Relaxed surfaces of FeMnAs (P-62m)

Miller indices refer to the conventional cell with roughly a = 6.2 Å, c = 3.6 Å. A slab's termination, or an adsorbate's site, needn't be the most stable one. Unless it was free, the lattice is the bulk crystal's, which may come from another functional.

A (11-21) slab (30 As, 30 Fe and 30 Mn atoms), relaxed in r2SCAN with the first 30 atoms held:
90
Lattice="9.7192 0 0 0 10.9725 0 0 0 25.0857" pbc="T T F"
Mn 6.183 2.227 10.507
Mn 1.323 3.259 10.507
Mn 1.323 7.714 10.507
Mn 6.183 8.745 10.507
As 8.839 1.802 10.78
As 3.979 3.685 10.78
As 3.979 7.288 10.78
As 8.839 9.171 10.78
As 2.498 0 11.922
Fe 4.924 0 11.917
Fe 0.064 5.486 11.917
As 7.358 5.486 11.922
Mn 7.732 0 12.372
Mn 2.872 5.486 12.372
Fe 0.662 1.391 12.636
Fe 5.521 4.095 12.636
Fe 5.521 6.877 12.636
Fe 0.662 9.581 12.636
Mn 3.307 2.227 12.896
Mn 8.167 3.259 12.896
Mn 8.167 7.714 12.896
Mn 3.307 8.745 12.896
As 5.963 1.802 13.169
As 1.104 3.685 13.169
As 1.104 7.288 13.169
As 5.963 9.171 13.169
Fe 2.048 0 14.306
As 9.342 0 14.311
As 4.482 5.486 14.311
Fe 6.908 5.486 14.306
As 8.114 0 6.735
As 3.254 5.486 6.735
Fe 0.638 0 7.445
Fe 5.498 5.486 7.445
Mn 3.627 0 7.869
Fe 6.391 1.255 7.872
Fe 1.532 4.231 7.872
Mn 8.486 5.486 7.869
Fe 1.532 6.741 7.872
Fe 6.391 9.717 7.872
As 1.952 1.902 8.138
Mn 9.023 2.177 8.116
Mn 4.163 3.309 8.116
As 6.811 3.584 8.138
As 6.811 7.388 8.138
Mn 4.163 7.663 8.116
Mn 9.023 8.795 8.116
As 1.952 9.07 8.138
Fe 7.914 0 9.333
Fe 3.054 5.486 9.333
As 5.39 0 9.614
As 0.53 5.486 9.615
Mn 0.984 0 9.946
Mn 5.844 5.486 9.946
Fe 3.465 1.391 10.186
Fe 8.325 4.095 10.186
Fe 8.325 6.878 10.186
Fe 3.465 9.581 10.186
Mn 4.892 0 14.654
Mn 0.032 5.486 14.654
Fe 7.318 1.248 15.277
Mn 0.563 2.124 15.275
Mn 5.422 3.362 15.275
Fe 2.459 4.239 15.277
Fe 2.459 6.734 15.277
Mn 5.422 7.61 15.275
Mn 0.563 8.848 15.275
Fe 7.318 9.725 15.277
As 3.265 1.804 15.474
As 8.124 3.682 15.474
As 8.124 7.291 15.474
As 3.265 9.168 15.474
Fe 9.163 0 16.773
Fe 4.303 5.486 16.773
Fe 5.231 1.274 16.9
Fe 0.372 4.212 16.9
Fe 0.372 6.761 16.9
Fe 5.231 9.698 16.9
Mn 2.324 0 17.152
Mn 7.183 5.486 17.152
Mn 7.812 2.364 17.607
Mn 2.953 3.122 17.607
Mn 2.953 7.85 17.607
Mn 7.812 8.609 17.607
As 6.968 0 17.919
As 0.599 1.957 17.912
As 5.459 3.53 17.912
As 2.109 5.486 17.919
As 5.459 7.443 17.912
As 0.599 9.016 17.912

A (10-11) slab (24 As, 24 Fe and 24 Mn atoms), relaxed in r2SCAN with the first 28 atoms held:
72
Lattice="7.2483 0 0 1.928 11.4303 0 0 0 26.2106" pbc="T T F"
Fe 2.014 3.704 10.899
Fe 6.602 9.419 10.899
As 3.408 1.74 11.2
As 7.996 7.455 11.2
Mn 0.81 1.158 11.673
As 6.974 3.479 11.671
Mn 5.398 6.873 11.673
As 4.314 9.194 11.671
As 3.408 5.198 12.209
As 7.996 10.914 12.209
Fe 5.475 1.785 12.509
Fe 2.815 7.5 12.509
Mn 8.058 5.434 12.922
Mn 5.398 11.149 12.922
Fe 5.475 4.456 13.289
Fe 2.815 10.171 13.289
Mn 2.887 2.946 13.498
Mn 7.475 8.661 13.498
Fe 7.334 2.807 13.973
Fe 4.674 8.522 13.973
As 1.48 0.842 14.274
As 6.068 6.557 14.274
Mn 6.13 0.26 14.748
As 5.046 2.581 14.745
Mn 3.47 5.976 14.748
As 2.386 8.297 14.745
As 1.48 4.301 15.284
As 6.068 10.016 15.284
As 1.275 3.648 7.195
As 5.863 9.363 7.195
Mn 6.273 4.612 7.679
Mn 3.613 10.327 7.679
Fe 4.113 0.244 7.786
Fe 1.453 5.959 7.786
As 4.835 2.566 8.031
As 2.175 8.281 8.031
Mn 2.371 1.935 8.725
Fe 3.089 4.393 8.714
Mn 6.959 7.65 8.725
Fe 7.677 10.108 8.714
As 0.406 0.375 9.129
As 4.994 6.09 9.129
Fe 7.267 2.826 9.313
Fe 4.607 8.541 9.313
Fe 7.562 5.268 9.905
Fe 4.901 10.984 9.905
Mn 5.36 0.847 9.976
Mn 2.699 6.562 9.976
Mn 4.85 3.807 10.468
Mn 2.19 9.522 10.468
Fe 3.429 0.948 15.804
Fe 8.017 6.664 15.804
Mn 6.154 4.474 15.97
Mn 3.494 10.189 15.97
Fe 3.55 3.519 16.353
Fe 8.138 9.234 16.353
Mn 1.171 2.146 16.684
Mn 5.759 7.861 16.684
Fe 5.512 1.984 17.055
Fe 2.852 7.699 17.055
As 6.85 0.042 17.381
As 4.19 5.757 17.381
Mn 1.691 5.155 17.708
Mn 6.279 10.871 17.708
Fe 1.881 0.051 18.15
Fe 6.469 5.766 18.15
As 3.322 1.834 18.298
As 7.91 7.549 18.298
As 7.056 3.487 18.475
As 4.396 9.202 18.475
Mn 4.648 3.783 18.722
Mn 1.988 9.498 18.722

A (20-21) slab (30 As, 30 Fe and 30 Mn atoms, net moment 0.2 μB), relaxed in r2SCAN with the first 28 atoms held:
90
Lattice="9.7192 0 0 -3.9677 11.9673 0 0 0 25.2298" pbc="T T F"
As 6.855 2.419 10.733
Mn -1.095 4.389 10.723
As 4.871 8.403 10.733
Mn -3.079 10.373 10.723
Fe 1.553 5.559 11.52
Fe -0.43 11.543 11.52
Mn 6.183 0.239 12.092
Mn 4.199 6.222 12.092
As 6.855 5.723 12.172
As 4.871 11.707 12.172
Mn 1.323 1.184 12.503
As 0.514 3.615 12.5
Fe 2.94 3.617 12.495
Mn -0.661 7.168 12.503
As -1.47 9.599 12.5
Fe 0.956 9.601 12.495
Fe 8.397 2.055 12.599
Fe 6.413 8.038 12.599
As 3.979 1.466 12.923
Mn 5.748 3.435 12.913
As 1.996 7.449 12.923
Mn 3.764 9.419 12.913
Fe -1.322 4.606 13.71
Fe -3.306 10.589 13.71
Mn 1.323 5.269 14.282
Mn -0.661 11.252 14.282
As 3.979 4.77 14.362
As 1.996 10.753 14.362
As 4.248 11.182 7.127
Fe 8.881 1.354 7.641
As 4.75 1.702 7.624
As 6.149 5.694 7.711
As 2.762 7.595 7.701
Mn 2.174 2.057 7.889
Mn 0.346 8.388 8.025
Mn 6.987 3.195 8.174
Fe 4.434 4.026 8.222
Mn 5.094 8.964 8.155
Fe 2.501 9.953 8.183
As 0.027 3.478 8.312
As -1.972 9.423 8.36
Fe -3.38 11.495 8.423
Fe -1.361 5.419 8.459
Mn 1.754 5.42 8.749
Mn -0.284 11.407 8.657
Fe 6.673 0.545 8.86
Fe 4.374 6.468 9.212
Mn 6.981 7.245 9.745
Fe 4.143 10.783 9.875
As -0.062 6.736 9.999
As 1.956 0.724 10.064
Mn 9.109 1.357 10.054
Fe 5.96 4.676 10.114
Mn 4.292 2.069 10.21
Mn 2.256 8.141 10.291
As 1.531 10.635 10.261
Fe 1.521 3.116 10.369
As 3.47 4.524 10.367
Fe -0.457 9.113 10.417
As 7.222 2.644 14.706
As 5.445 8.605 14.718
Fe -1.801 8.726 14.655
Mn 8.167 0.208 14.75
Fe -0.044 2.687 14.771
Mn 6.148 6.115 14.752
Fe 3.419 7.158 14.878
Mn 2.755 2.575 14.979
As 1.153 0.536 15.056
As -0.848 6.533 15.109
Fe 5.155 1.147 15.184
Mn 1.031 8.499 15.284
Fe 3.606 9.573 15.941
Fe 5.285 3.427 16.241
Mn 8.141 4.379 16.405
Mn -3.379 10.332 16.425
Fe 3.03 0.399 16.658
As -0.845 9.865 16.731
Fe 7.076 1.574 16.829
As 1.025 3.845 16.822
Mn 3.344 5.326 16.759
Fe 0.871 6.232 16.798
Fe 4.923 7.639 16.858
Mn 1.56 11.108 16.901
Mn -2.176 7.636 17.016
Mn 0.184 1.432 17.203
As 2.558 7.795 17.301
Fe 3.069 2.716 17.42
As 5.982 5.55 17.415
As 4.177 11.454 17.376
As 4.914 1.422 17.923

A (11-22) slab (24 As, 24 Fe and 24 Mn atoms, net moment 0.5 μB), relaxed in r2SCAN with the first 29 atoms held:
72
Lattice="7.2483 0 0 0 10.9725 0 0 0 27.442" pbc="T T F"
Fe 5.475 4.095 11.32
Fe 5.475 6.877 11.32
As 2.386 0 11.642
As 6.068 1.802 11.677
As 6.068 9.171 11.677
Mn 2.887 5.486 11.944
Mn 3.47 2.227 12.295
Mn 3.47 8.745 12.295
Fe 0.086 5.486 12.439
Fe 0.887 1.391 12.922
Fe 0.887 9.581 12.922
As 5.046 5.486 13.244
As 1.48 3.685 13.279
As 1.48 7.288 13.279
Mn 5.547 0 13.546
Mn 6.13 3.259 13.896
Mn 6.13 7.714 13.896
Fe 2.746 0 14.041
Fe 3.547 4.095 14.523
Fe 3.547 6.877 14.523
As 0.458 0 14.845
As 4.14 1.802 14.88
As 4.14 9.171 14.88
Mn 0.959 5.486 15.147
Mn 1.542 2.227 15.498
Mn 1.542 8.745 15.498
Fe 5.406 5.486 15.642
Fe 6.207 1.391 16.124
Fe 6.207 9.581 16.124
Mn 1.845 0 7.615
Fe 6.478 0 8.04
As 4.204 0 8.113
As 0.594 1.975 8.229
Fe 7.226 4.254 8.205
Fe 7.226 6.719 8.205
As 0.594 8.998 8.229
Mn 4.846 5.486 8.956
Mn 5.357 2.169 9.142
Mn 5.357 8.803 9.142
Fe 1.974 5.486 9.266
Fe 2.744 1.357 9.656
Fe 2.744 9.615 9.656
As 3.392 3.653 9.95
As 3.392 7.32 9.95
As 7.05 5.486 10.164
Mn 0.272 0 10.299
Mn 0.811 3.164 10.625
Mn 0.811 7.808 10.625
Fe 4.673 0 10.665
As 6.824 3.722 16.415
As 3.149 5.486 16.406
As 6.824 7.25 16.415
Mn 3.839 0 16.78
Mn 4.254 3.319 17.136
Mn 4.254 7.654 17.136
Fe 0.891 0 17.177
Fe 1.621 4.199 17.698
Fe 1.621 6.773 17.698
As 2.192 1.779 18.115
As 2.192 9.194 18.115
As 6.121 0 18.35
Mn 6.956 2.366 18.511
Mn 6.493 5.486 18.455
Mn 6.956 8.607 18.511
Fe 3.734 5.486 18.814
Fe 4.388 1.394 18.973
Fe 4.388 9.579 18.973
As 5.118 3.577 19.808
As 5.118 7.396 19.808
Mn 2.673 3.376 19.931
As 1.376 5.486 19.916
Mn 2.673 7.596 19.931
